Relaxed structures from a DFT study of aniline adsorbed on hydroxylated α-Al2O3(0001), with 15.3 bridging OH per nm²

They can include metastable forms and reference structures, such as a clean host or a free molecule. Learned potentials proposed many of the starting structures, and made any amorphous part.

A slab (Al49C6H28NO84), relaxed in r2SCAN+rVV10 with the first 35 atoms held:
168
Lattice="12.5758 0 0 -6.2879 10.891 0 0 0 28" pbc="T T F"
Al 0.001 0 5
Al 8.085 1.556 5
Al 3.594 3.112 5
Al -0.897 4.668 5
Al 7.187 6.224 5
Al 2.696 7.78 5
Al -1.796 9.335 5
O 11.002 0.59 5.137
O 1.299 1.069 5.137
O 3.871 1.453 5.137
O 6.511 2.146 5.137
O 9.383 2.625 5.137
O -0.621 3.009 5.137
O 2.019 3.702 5.137
O 4.892 4.181 5.137
O 7.464 4.565 5.137
O -2.472 5.258 5.137
O 0.401 5.737 5.137
O 2.972 6.121 5.137
O 5.612 6.814 5.137
O -4.091 7.293 5.137
O -1.519 7.677 5.137
O 1.121 8.369 5.137
O 3.994 8.848 5.137
O 6.565 9.233 5.137
O -3.37 9.925 5.137
O -0.498 10.404 5.137
O 2.074 10.789 5.137
Al 5.391 1.038 6.002
Al 0.899 2.594 6.002
Al 8.984 4.149 6.002
Al 4.492 5.705 6.002
Al 0.001 7.261 6.002
Al -4.49 8.817 6.002
Al 3.594 10.373 6.002
Al 2.694 0.52 6.281
Al 10.781 2.074 6.282
Al 6.289 3.63 6.281
Al 1.797 5.187 6.281
Al -2.694 6.742 6.28
Al 5.39 8.299 6.281
Al 0.9 9.854 6.281
O 4.274 0.068 7.278
O 6.79 0.559 7.276
O 9.6 0.931 7.28
O -0.217 1.623 7.281
O 2.297 2.117 7.278
O 5.108 2.49 7.279
O 7.87 3.174 7.283
O 10.382 3.671 7.278
O 0.615 4.047 7.278
O 3.378 4.733 7.281
O 5.891 5.226 7.277
O 8.698 5.6 7.279
O -1.117 6.29 7.281
O 1.398 6.783 7.279
O 4.208 7.156 7.28
O 6.969 7.844 7.279
O -3.094 8.339 7.278
O -0.285 8.711 7.278
O 2.479 9.399 7.282
O 4.994 9.893 7.28
O -4.777 10.267 7.28
Al 7.187 6.222 8.146
Al -1.798 9.338 8.144
Al 0.001 0.002 8.158
Al 8.089 1.549 8.153
Al 3.594 3.111 8.153
Al -0.896 4.667 8.152
Al 2.695 7.777 8.152
Al 5.389 1.04 8.608
Al 0.897 2.598 8.614
Al 8.982 4.143 8.611
Al 4.486 5.703 8.61
Al -0.006 7.265 8.612
Al -4.493 8.82 8.608
Al 3.596 10.371 8.615
O 8.363 0.115 9.467
O 11.194 0.466 9.472
O 1.111 0.965 9.461
O 3.873 1.687 9.458
O 6.699 2.026 9.471
O 9.203 2.515 9.468
O -0.622 3.239 9.463
O 2.204 3.599 9.465
O 4.709 4.077 9.469
O 7.46 4.777 9.464
O -2.295 5.146 9.468
O 0.209 5.638 9.466
O 2.969 6.346 9.464
O 5.793 6.693 9.469
O 8.287 7.185 9.465
O -1.533 7.904 9.461
O 1.303 8.257 9.471
O 3.81 8.742 9.471
O 6.571 9.442 9.473
O -3.191 9.824 9.468
O -0.68 10.3 9.452
Al 2.698 0.549 10.391
Al 10.797 2.067 10.385
Al 6.29 3.609 10.386
Al 1.793 5.189 10.387
Al -2.708 6.744 10.377
Al 5.395 8.29 10.388
Al 0.895 9.846 10.396
Al 0.011 0.004 10.739
Al 8.076 1.565 10.726
Al 3.576 3.144 10.729
Al -0.929 4.703 10.726
Al 7.15 6.203 10.712
Al 2.674 7.801 10.723
Al -1.806 9.37 10.702
O 4.089 0.004 11.606
O 6.945 0.44 11.614
H 4.84 0.619 11.627
O 9.618 1.09 11.569
O -0.414 1.539 11.616
O 2.426 2.035 11.575
H 0.352 2.137 11.646
O 5.114 2.645 11.571
O 7.672 3.087 11.632
O -2.04 3.555 11.616
O 0.612 4.231 11.572
O 3.172 4.664 11.632
O 6.037 5.079 11.616
H 3.919 5.286 11.649
O 8.701 5.781 11.57
O -1.344 6.237 11.613
O 1.551 6.672 11.615
O 4.216 7.319 11.571
O -3.008 8.278 11.59
O -0.292 8.886 11.569
O 2.279 9.322 11.634
O 5.176 9.761 11.624
H 3.026 9.943 11.644
O -4.736 10.558 11.64
H 8.428 3.697 11.65
H -0.604 6.867 11.652
O 6.745 7.706 11.651
H 7.587 8.178 11.679
H -4.307 9.724 11.857
H 7.331 0.112 12.43
H 2.663 1.668 12.428
H -1.62 3.258 12.427
H 6.459 4.796 12.43
H 1.963 6.375 12.429
H 5.59 9.491 12.447
H 9.792 1.352 12.472
H 5.265 2.937 12.469
H 0.785 4.49 12.476
H 8.868 6.045 12.477
H 4.378 7.603 12.47
H -2.664 8.013 12.45
H -0.217 9.197 12.482
N -0.612 9.72 14.389
H -3.114 10.631 14.386
H -0.752 10.717 14.453
C -1.773 8.964 14.592
H -5.148 9.272 14.594
C -3.035 9.563 14.551
H -0.711 7.098 14.713
C -1.685 7.576 14.732
C -4.18 8.789 14.653
C -2.838 6.809 14.844
C -4.093 7.408 14.805
H -2.748 5.733 14.941
H 7.583 6.809 14.872
H 0.192 9.414 14.916

A slab (Al49C6H28NO84), relaxed in r2SCAN+rVV10 with the first 35 atoms held:
168
Lattice="12.5758 0 0 -6.2879 10.891 0 0 0 28" pbc="T T F"
Al 0.001 0 5
Al 8.085 1.556 5
Al 3.594 3.112 5
Al -0.897 4.668 5
Al 7.187 6.224 5
Al 2.696 7.78 5
Al -1.796 9.335 5
O 11.002 0.59 5.137
O 1.299 1.069 5.137
O 3.871 1.453 5.137
O 6.511 2.146 5.137
O 9.383 2.625 5.137
O -0.621 3.009 5.137
O 2.019 3.702 5.137
O 4.892 4.181 5.137
O 7.464 4.565 5.137
O -2.472 5.258 5.137
O 0.401 5.737 5.137
O 2.972 6.121 5.137
O 5.612 6.814 5.137
O -4.091 7.293 5.137
O -1.519 7.677 5.137
O 1.121 8.369 5.137
O 3.994 8.848 5.137
O 6.565 9.233 5.137
O -3.37 9.925 5.137
O -0.498 10.404 5.137
O 2.074 10.789 5.137
Al 5.391 1.038 6.002
Al 0.899 2.594 6.002
Al 8.984 4.149 6.002
Al 4.492 5.705 6.002
Al 0.001 7.261 6.002
Al -4.49 8.817 6.002
Al 3.594 10.373 6.002
Al 2.696 0.52 6.28
Al 10.78 2.075 6.28
Al 6.289 3.631 6.281
Al 1.797 5.187 6.281
Al -2.694 6.742 6.281
Al 5.39 8.298 6.281
Al 0.899 9.854 6.28
O 4.274 0.064 7.282
O 6.788 0.559 7.279
O 9.597 0.933 7.278
O -0.217 1.622 7.278
O 2.298 2.115 7.275
O 5.106 2.488 7.279
O 7.868 3.178 7.282
O 10.381 3.671 7.278
O 0.614 4.045 7.277
O 3.379 4.734 7.278
O 5.892 5.228 7.279
O 8.7 5.602 7.28
O -1.114 6.289 7.282
O 1.399 6.782 7.279
O 4.209 7.157 7.28
O 6.971 7.845 7.282
O -3.092 8.339 7.28
O -0.283 8.712 7.279
O 2.479 9.4 7.28
O 4.993 9.894 7.278
O -4.773 10.267 7.279
Al 0.002 0.001 8.148
Al 3.593 3.111 8.148
Al -1.794 9.334 8.149
Al 8.086 1.555 8.151
Al -0.897 4.665 8.153
Al 7.188 6.222 8.153
Al 2.697 7.777 8.152
Al 5.386 1.039 8.612
Al 0.897 2.595 8.611
Al 8.98 4.15 8.612
Al 4.49 5.706 8.612
Al 0 7.259 8.611
Al -4.493 8.819 8.613
Al 3.591 10.373 8.61
O 8.36 0.121 9.463
O 11.184 0.477 9.463
O 1.11 0.963 9.458
O 3.868 1.673 9.464
O 6.694 2.033 9.47
O 9.196 2.521 9.467
O -0.625 3.232 9.46
O 2.208 3.596 9.453
O 4.708 4.076 9.465
O 7.463 4.79 9.466
O -2.288 5.144 9.47
O 0.213 5.63 9.468
O 2.972 6.345 9.463
O 5.798 6.702 9.472
O 8.3 7.191 9.471
O -1.52 7.9 9.463
O 1.306 8.257 9.466
O 3.808 8.743 9.466
O 6.564 9.455 9.466
O -3.19 9.811 9.482
O -0.683 10.298 9.466
Al 2.69 0.521 10.397
Al 10.78 2.073 10.385
Al 6.289 3.63 10.389
Al 1.799 5.184 10.386
Al -2.692 6.74 10.383
Al 5.39 8.297 10.388
Al 0.904 9.853 10.385
Al 12.55 0.019 10.713
Al 8.062 1.577 10.724
Al 3.57 3.131 10.715
Al -0.917 4.684 10.728
Al 7.166 6.245 10.726
Al 2.674 7.797 10.723
Al -1.81 9.351 10.716
O 6.94 0.442 11.613
H 4.824 0.613 11.647
O 9.604 1.099 11.567
O -0.425 1.54 11.62
O 2.428 2.008 11.575
H 0.332 2.151 11.637
O 5.111 2.655 11.565
O 7.663 3.098 11.63
O -2.042 3.553 11.614
O 0.628 4.208 11.555
O 3.17 4.651 11.625
O 6.044 5.111 11.616
O 8.71 5.772 11.57
O -1.317 6.211 11.627
O 1.544 6.668 11.604
H -0.551 6.81 11.643
O 4.216 7.321 11.569
O 6.766 7.768 11.635
O -2.92 8.223 11.638
O -0.269 8.877 11.564
O 2.275 9.32 11.628
O 5.138 9.779 11.607
H 3.029 9.933 11.649
O -4.781 10.453 11.589
O -2.205 10.874 11.631
H 8.418 3.71 11.651
H 3.922 5.268 11.651
H 7.515 8.388 11.657
H 7.342 0.152 12.435
H -1.64 3.263 12.437
H 6.448 4.816 12.436
H 1.912 6.373 12.44
H -2.464 7.874 12.409
H 5.538 9.5 12.433
H 9.775 1.357 12.472
H 2.716 1.828 12.476
H 5.246 2.921 12.474
H 0.845 4.336 12.478
H 8.877 6.027 12.476
H 4.378 7.582 12.475
H -0.078 9.105 12.473
H -4.693 10.846 12.461
H -2.657 10.126 13.467
H -3.994 9.475 14.196
H 4.583 1.366 14.298
N -3.235 10.132 14.308
C 3.551 1.591 14.544
C 2.628 0.533 14.599
H 3.868 3.7 14.722
C 3.146 2.894 14.789
C 1.3 0.826 14.937
H 0.573 0.021 14.981
C 1.821 3.179 15.109
C 0.908 2.134 15.189
H 1.511 4.198 15.306
H -0.127 2.338 15.44

A slab (Al49C6H28NO84), relaxed in r2SCAN+rVV10 with the first 35 atoms held:
168
Lattice="12.5758 0 0 -6.2879 10.891 0 0 0 28" pbc="T T F"
Al 0.001 0 5
Al 8.085 1.556 5
Al 3.594 3.112 5
Al -0.897 4.668 5
Al 7.187 6.224 5
Al 2.696 7.78 5
Al -1.796 9.335 5
O 11.002 0.59 5.137
O 1.299 1.069 5.137
O 3.871 1.453 5.137
O 6.511 2.146 5.137
O 9.383 2.625 5.137
O -0.621 3.009 5.137
O 2.019 3.702 5.137
O 4.892 4.181 5.137
O 7.464 4.565 5.137
O -2.472 5.258 5.137
O 0.401 5.737 5.137
O 2.972 6.121 5.137
O 5.612 6.814 5.137
O -4.091 7.293 5.137
O -1.519 7.677 5.137
O 1.121 8.369 5.137
O 3.994 8.848 5.137
O 6.565 9.233 5.137
O -3.37 9.925 5.137
O -0.498 10.404 5.137
O 2.074 10.789 5.137
Al 5.391 1.038 6.002
Al 0.899 2.594 6.002
Al 8.984 4.149 6.002
Al 4.492 5.705 6.002
Al 0.001 7.261 6.002
Al -4.49 8.817 6.002
Al 3.594 10.373 6.002
Al 2.695 0.519 6.281
Al 10.78 2.075 6.281
Al 6.289 3.631 6.28
Al 1.797 5.188 6.281
Al -2.694 6.743 6.281
Al 5.39 8.299 6.282
Al 0.899 9.854 6.28
O 4.275 0.066 7.281
O 6.789 0.559 7.278
O 9.599 0.933 7.279
O -0.216 1.621 7.282
O 2.297 2.115 7.279
O 5.106 2.489 7.279
O 7.869 3.177 7.281
O 10.383 3.67 7.278
O 0.615 4.044 7.279
O 3.376 4.732 7.281
O 5.89 5.227 7.278
O 8.699 5.601 7.279
O -1.115 6.289 7.279
O 1.399 6.783 7.276
O 4.207 7.155 7.28
O 6.969 7.845 7.282
O -3.093 8.339 7.278
O -0.284 8.713 7.278
O 2.479 9.401 7.279
O 4.993 9.894 7.279
O -4.775 10.268 7.28
Al 3.594 3.11 8.147
Al 8.087 1.554 8.151
Al -0.896 4.668 8.15
Al 7.187 6.222 8.152
Al 2.695 7.779 8.152
Al -1.796 9.333 8.151
Al -6.287 10.889 8.153
Al 5.389 1.036 8.61
Al 0.895 2.594 8.612
Al 8.981 4.149 8.611
Al 4.487 5.708 8.611
Al -0.002 7.262 8.61
Al -4.496 8.818 8.613
Al 3.591 10.372 8.613
O 8.36 0.121 9.462
O 11.187 0.479 9.469
O 1.113 0.966 9.47
O 3.869 1.676 9.462
O 6.696 2.033 9.466
O 9.197 2.52 9.466
O -0.621 3.232 9.468
O 2.2 3.586 9.476
O 4.708 4.075 9.464
O 7.463 4.789 9.463
O -2.29 5.145 9.466
O 0.211 5.63 9.459
O 2.965 6.339 9.463
O 5.795 6.699 9.472
O 8.297 7.188 9.467
O -1.522 7.9 9.462
O 1.304 8.259 9.461
O 3.806 8.742 9.463
O 6.563 9.456 9.467
O -3.188 9.813 9.469
O -0.685 10.299 9.466
Al 2.695 0.517 10.385
Al 10.78 2.073 10.389
Al 6.295 3.629 10.38
Al 1.789 5.184 10.392
Al -2.694 6.741 10.385
Al 5.387 8.298 10.395
Al 0.901 9.85 10.386
Al 12.553 0.02 10.727
Al 8.063 1.573 10.722
Al 3.58 3.124 10.713
Al -0.921 4.687 10.719
Al 7.164 6.247 10.724
Al 2.67 7.795 10.723
Al -1.819 9.354 10.723
O 6.938 0.442 11.61
H 4.832 0.593 11.642
O 9.604 1.099 11.567
O -0.423 1.543 11.634
O 2.463 2.003 11.629
O 5.122 2.652 11.562
O 7.666 3.097 11.627
O -2.048 3.556 11.609
H 8.426 3.704 11.645
O 0.612 4.232 11.596
O 3.19 4.651 11.615
O 6.053 5.106 11.625
H 3.924 5.29 11.602
O 8.706 5.768 11.568
O -1.321 6.212 11.623
O 1.535 6.669 11.588
H -0.567 6.826 11.634
O 4.214 7.324 11.555
O 6.763 7.766 11.633
O -2.943 8.223 11.611
O -0.278 8.879 11.566
O 2.269 9.318 11.625
O 5.135 9.782 11.607
O -4.766 10.439 11.57
O -2.217 10.879 11.627
H 0.326 2.162 11.666
H 7.515 8.382 11.655
H 3.026 9.927 11.653
H 7.334 0.151 12.435
H 2.899 1.673 12.418
H -1.648 3.273 12.434
H 6.5 4.791 12.416
H -2.541 7.934 12.434
H 9.773 1.346 12.475
H 5.308 2.895 12.468
H 0.723 4.622 12.47
H 8.877 6.029 12.472
H 1.783 6.435 12.487
H 4.336 7.542 12.481
H -0.1 9.122 12.474
H 5.486 9.494 12.453
H -4.605 10.698 12.477
H 2.533 4.41 13.517
H 4.528 5.62 13.653
N 2.034 4.925 14.239
C 4.091 6.193 14.462
H 5.808 7.444 14.685
H 1.441 4.362 14.828
C 2.795 5.892 14.898
C 4.809 7.226 15.051
C 2.255 6.626 15.958
C 4.265 7.961 16.099
H 1.25 6.405 16.302
C 2.988 7.643 16.552
H 4.827 8.762 16.561
H 2.553 8.201 17.373

A slab (Al49C6H28NO84), relaxed in r2SCAN+rVV10 with the first 35 atoms held:
168
Lattice="12.5758 0 0 -6.2879 10.891 0 0 0 28" pbc="T T F"
Al 0.001 0 5
Al 8.085 1.556 5
Al 3.594 3.112 5
Al -0.897 4.668 5
Al 7.187 6.224 5
Al 2.696 7.78 5
Al -1.796 9.335 5
O 11.002 0.59 5.137
O 1.299 1.069 5.137
O 3.871 1.453 5.137
O 6.511 2.146 5.137
O 9.383 2.625 5.137
O -0.621 3.009 5.137
O 2.019 3.702 5.137
O 4.892 4.181 5.137
O 7.464 4.565 5.137
O -2.472 5.258 5.137
O 0.401 5.737 5.137
O 2.972 6.121 5.137
O 5.612 6.814 5.137
O -4.091 7.293 5.137
O -1.519 7.677 5.137
O 1.121 8.369 5.137
O 3.994 8.848 5.137
O 6.565 9.233 5.137
O -3.37 9.925 5.137
O -0.498 10.404 5.137
O 2.074 10.789 5.137
Al 5.391 1.038 6.002
Al 0.899 2.594 6.002
Al 8.984 4.149 6.002
Al 4.492 5.705 6.002
Al 0.001 7.261 6.002
Al -4.49 8.817 6.002
Al 3.594 10.373 6.002
Al 2.695 0.52 6.281
Al 10.781 2.075 6.281
Al 6.287 3.632 6.281
Al 1.798 5.187 6.282
Al -2.694 6.742 6.28
Al 5.39 8.299 6.282
Al 0.898 9.853 6.28
O 4.275 0.065 7.277
O 6.788 0.56 7.28
O 9.595 0.933 7.28
O -0.216 1.62 7.28
O 2.3 2.114 7.28
O 5.106 2.489 7.28
O 7.868 3.178 7.28
O 10.383 3.67 7.277
O 0.617 4.044 7.278
O 3.378 4.735 7.28
O 5.891 5.228 7.278
O 8.701 5.6 7.279
O -1.113 6.286 7.28
O 1.399 6.784 7.279
O 4.207 7.159 7.28
O 6.97 7.844 7.281
O -3.093 8.336 7.275
O -0.285 8.711 7.279
O 2.476 9.403 7.284
O 4.99 9.895 7.28
O -4.776 10.267 7.277
Al 8.083 1.558 8.146
Al -0.893 4.662 8.149
Al -1.799 9.334 8.144
Al 3.596 3.114 8.158
Al 7.187 6.222 8.155
Al 2.696 7.778 8.154
Al -6.286 10.889 8.152
Al 5.387 1.04 8.608
Al 0.905 2.591 8.613
Al 8.982 4.153 8.609
Al 4.489 5.709 8.614
Al -0.002 7.256 8.611
Al -4.498 8.814 8.611
Al 3.588 10.377 8.613
O 8.351 0.128 9.471
O 11.183 0.478 9.471
O 1.113 0.958 9.465
O 3.877 1.665 9.469
O 6.69 2.045 9.473
O 9.204 2.521 9.459
O -0.615 3.229 9.463
O 2.212 3.585 9.466
O 4.703 4.078 9.465
O 7.465 4.796 9.46
O -2.283 5.138 9.468
O 0.221 5.629 9.467
O 2.971 6.351 9.466
O 5.796 6.708 9.469
O 8.3 7.186 9.469
O -1.526 7.887 9.46
O 1.298 8.259 9.47
O 3.799 8.751 9.471
O 6.56 9.455 9.464
O -3.191 9.805 9.46
O -0.693 10.296 9.461
Al 2.699 0.512 10.394
Al 10.789 2.072 10.385
Al 6.288 3.663 10.394
Al 1.814 5.178 10.386
Al -2.694 6.721 10.392
Al 5.386 8.3 10.389
Al 0.881 9.855 10.377
Al 12.558 0.018 10.724
Al 8.078 1.597 10.704
Al 3.595 3.107 10.738
Al -0.908 4.683 10.719
Al 7.169 6.256 10.732
Al 2.662 7.814 10.728
Al -1.838 9.311 10.705
O 6.871 0.508 11.59
O 9.595 1.098 11.573
O -0.416 1.541 11.63
O 2.461 1.981 11.591
H 0.343 2.15 11.642
O 5.141 2.772 11.649
O 7.679 3.111 11.614
O -2.033 3.549 11.61
H 8.423 3.736 11.644
O 0.631 4.21 11.573
O 3.181 4.643 11.626
O 6.024 5.142 11.586
H 3.948 5.242 11.648
O 8.707 5.75 11.566
O -1.315 6.198 11.631
O 1.555 6.666 11.619
O 4.202 7.343 11.575
O 6.763 7.776 11.633
O -2.956 8.191 11.604
H 7.51 8.398 11.65
O -0.286 8.895 11.561
O 2.244 9.351 11.626
O 5.14 9.785 11.613
H 2.997 9.966 11.649
O -4.769 10.424 11.571
O -2.25 10.806 11.634
H 4.869 0.394 11.708
H -0.565 6.816 11.654
H 5.562 1.917 11.79
H 7.191 0.208 12.446
H -1.623 3.259 12.428
H 6.295 4.777 12.43
H 1.98 6.374 12.429
H 5.545 9.494 12.433
H 9.75 1.388 12.472
H 2.789 1.787 12.485
H 0.783 4.509 12.469
H 8.878 6.005 12.472
H 4.378 7.604 12.479
H -2.576 7.958 12.455
H -0.154 9.098 12.489
H -4.565 10.693 12.467
H 4.102 2.697 14.066
H 6.18 1.586 14.23
N 3.542 1.887 14.294
C 5.641 0.687 14.512
C 4.249 0.734 14.629
H 1.113 10.358 14.63
C 0.032 10.384 14.724
H 2.748 2.102 14.876
C -2.726 10.466 15.002
C -0.657 9.223 15.064
H -3.808 10.494 15.094
H -0.124 8.294 15.224
C -2.041 9.28 15.213
H -2.593 8.39 15.492
